Relaxed structures from a DFT study of the Σ65 (740)[001] symmetric tilt grain boundary in diamond-cubic Si

They can include metastable forms and reference structures, such as a clean host or a free molecule. Learned potentials proposed many of the starting structures, and made any amorphous part.

The cleaved cell (Si212), relaxed in r2SCAN:
212
Lattice="5.4442 0 0 2.7221 21.9464 0 0 0 48.8448" pbc="T T F"
Si 5.93 19.657 6.441
Si 7.254 21.357 7.246
Si 5.273 15.114 7.544
Si 3.863 20.276 7.638
Si 2.609 7.294 7.745
Si 7.536 18.715 8.09
Si 4.753 12.993 8.291
Si 3.17 5.164 8.442
Si 5.638 10.785 8.401
Si 2.233 2.985 8.5
Si 3.418 16.564 8.601
Si 3.522 0.944 8.882
Si 4.402 8.708 8.868
Si 7.105 15.045 9.131
Si 6.224 7.226 9.327
Si 4.834 21.091 9.584
Si 2.932 13.126 9.694
Si 4.987 5.274 9.846
Si 6.169 19.159 10.027
Si 1.738 11.17 10.186
Si 0.767 3.326 10.317
Si 4.629 17.386 10.5
Si 4.801 1.493 10.801
Si 3.26 9.45 10.791
Si 5.926 15.52 11.088
Si 1.967 7.592 11.308
Si 3.383 21.562 11.378
Si 4.512 13.653 11.5
Si 3.423 5.75 11.662
Si 7.438 19.716 11.908
Si 5.925 11.825 12.073
Si 2.078 3.878 12.195
Si 3.313 17.856 12.394
Si 4.632 9.966 12.628
Si 3.403 1.998 12.671
Si 7.35 16.019 12.917
Si 6.026 8.114 13.129
Si 2.005 0.164 13.221
Si 3.26 14.164 13.428
Si 4.705 6.232 13.579
Si 6.044 20.228 13.722
Si 1.894 12.321 13.93
Si 0.657 4.384 14.042
Si 4.673 18.369 14.25
Si 3.278 10.48 14.482
Si 4.734 2.525 14.551
Si 6.022 16.524 14.794
Si 1.952 8.609 14.974
Si 0.625 0.659 15.064
Si 4.648 14.67 15.277
Si 3.329 6.741 15.421
Si 7.411 20.741 15.554
Si 6.02 12.83 15.82
Si 1.978 4.886 15.929
Si 3.296 18.876 16.094
Si 4.665 10.985 16.341
Si 3.348 3.036 16.413
Si 7.376 17.031 16.658
Si 6.047 9.127 16.829
Si 1.98 1.175 16.912
Si 3.297 15.169 17.141
Si 4.702 7.244 17.264
Si 6.03 21.233 17.384
Si 1.937 13.33 17.698
Si 6.068 5.395 17.794
Si 4.651 19.388 17.943
Si 3.337 11.502 18.229
Si 4.689 3.553 18.293
Si 5.988 17.538 18.51
Si 0.589 1.686 18.743
Si 1.997 9.633 18.674
Si 4.637 15.664 19.008
Si 3.362 7.746 19.116
Si 7.402 21.742 19.2
Si 6.03 13.838 19.583
Si 1.998 5.899 19.657
Si 3.272 19.878 19.792
Si 4.683 12.004 20.134
Si 3.356 4.063 20.191
Si 7.323 18.057 20.384
Si 6.11 10.155 20.538
Si 1.948 2.206 20.582
Si 3.211 16.168 20.817
Si 4.806 8.244 20.901
Si 3.247 0.299 20.963
Si 1.893 14.325 21.505
Si 6.146 6.396 21.561
Si 4.638 20.397 21.63
Si 4.737 4.576 22.089
Si 3.341 12.522 22.062
Si 5.943 18.543 22.275
Si 0.611 2.696 22.446
Si 2.032 10.623 22.415
Si 4.531 16.669 22.647
Si 4.597 0.829 22.74
Si 3.494 8.746 22.718
Si 5.884 14.86 23.349
Si 2.214 6.883 23.361
Si 3.164 20.936 23.38
Si 3.519 5.068 24.098
Si 4.607 13.007 24.082
Si 7.308 19.16 24.139
Si 2.005 3.286 24.273
Si 6.119 11.209 24.272
Si 3.186 1.321 24.504
Si 4.944 9.227 24.485
Si 3.186 17.263 24.466
Si 1.347 7.894 25.243
Si 6.799 15.893 25.238
Si 4.079 21.924 25.244
Si 4.971 1.321 25.982
Si 3.194 9.227 25.999
Si 4.97 17.264 26.01
Si 0.704 3.286 26.218
Si 2.019 11.209 26.216
Si 6.295 19.161 26.341
Si 4.63 5.066 26.39
Si 3.534 13.006 26.403
Si 5.928 6.884 27.128
Si 2.262 14.861 27.132
Si 4.998 20.937 27.105
Si 3.564 0.829 27.749
Si 4.642 8.746 27.767
Si 3.622 16.669 27.827
Si 2.102 2.694 28.044
Si 6.103 10.621 28.072
Si 7.661 18.545 28.206
Si 3.414 4.577 28.401
Si 4.795 12.521 28.425
Si 1.997 6.395 28.927
Si 3.528 20.397 28.856
Si 6.248 14.324 28.972
Si 4.921 0.298 29.521
Si 3.329 8.244 29.583
Si 4.938 16.171 29.658
Si 0.773 2.204 29.913
Si 2.019 10.151 29.953
Si 6.28 18.057 30.094
Si 4.802 4.061 30.296
Si 3.443 12 30.351
Si 4.901 19.88 30.693
Si 6.148 5.899 30.836
Si 2.099 13.838 30.898
Si 6.226 21.741 31.291
Si 4.769 7.744 31.369
Si 3.502 15.665 31.457
Si 2.149 1.681 31.745
Si 6.124 9.629 31.817
Si 7.614 17.542 31.968
Si 3.483 3.552 32.2
Si 4.775 11.493 32.263
Si 3.524 19.385 32.541
Si 2.088 5.391 32.693
Si 6.169 13.328 32.772
Si 7.614 21.236 33.102
Si 3.429 7.248 33.222
Si 4.824 15.178 33.33
Si 0.792 1.17 33.595
Si 2.052 9.118 33.675
Si 6.216 17.03 33.812
Si 4.859 3.029 34.061
Si 3.423 10.976 34.144
Si 4.884 18.88 34.391
Si 0.753 4.884 34.571
Si 2.064 12.821 34.652
Si 6.247 20.734 34.931
Si 4.807 6.736 35.054
Si 3.43 14.673 35.164
Si 2.189 0.659 35.432
Si 6.135 8.612 35.54
Si 2.092 16.536 35.698
Si 3.547 2.52 35.957
Si 4.753 10.468 36.038
Si 3.495 18.369 36.227
Si 2.143 4.364 36.416
Si 6.132 12.315 36.51
Si 7.631 20.237 36.756
Si 3.461 6.235 36.907
Si 4.772 14.161 37.011
Si 0.853 0.137 37.291
Si 2.061 8.097 37.387
Si 6.113 16.036 37.528
Si 4.973 2.005 37.81
Si 3.354 9.969 37.905
Si 4.807 17.894 38.128
Si 0.894 3.866 38.356
Si 1.943 11.804 38.446
Si 6.29 19.691 38.592
Si 4.87 5.72 38.72
Si 3.37 13.661 38.832
Si 4.976 21.558 39.122
Si 6.139 7.605 39.234
Si 2.032 15.498 39.342
Si 3.72 1.392 39.714
Si 4.617 9.357 39.808
Si 3.395 17.303 39.994
Si 2.486 3.361 40.172
Si 5.803 11.339 40.273
Si 7.531 19.237 40.549
Si 3.682 5.341 40.695
Si 4.542 13.287 40.817
Si 3.837 20.791 41.032
Si 1.856 6.84 41.141
Si 6.322 14.818 41.277
Si 5.247 17.06 41.441
Si 5.281 0.962 41.487
Si 0.646 3.207 41.543
Si 3.065 8.966 41.59
Si 2.197 11.196 41.65
Si 5.683 19.242 42.105
Si 5.528 5.348 42.242
Si 2.721 13.333 42.404
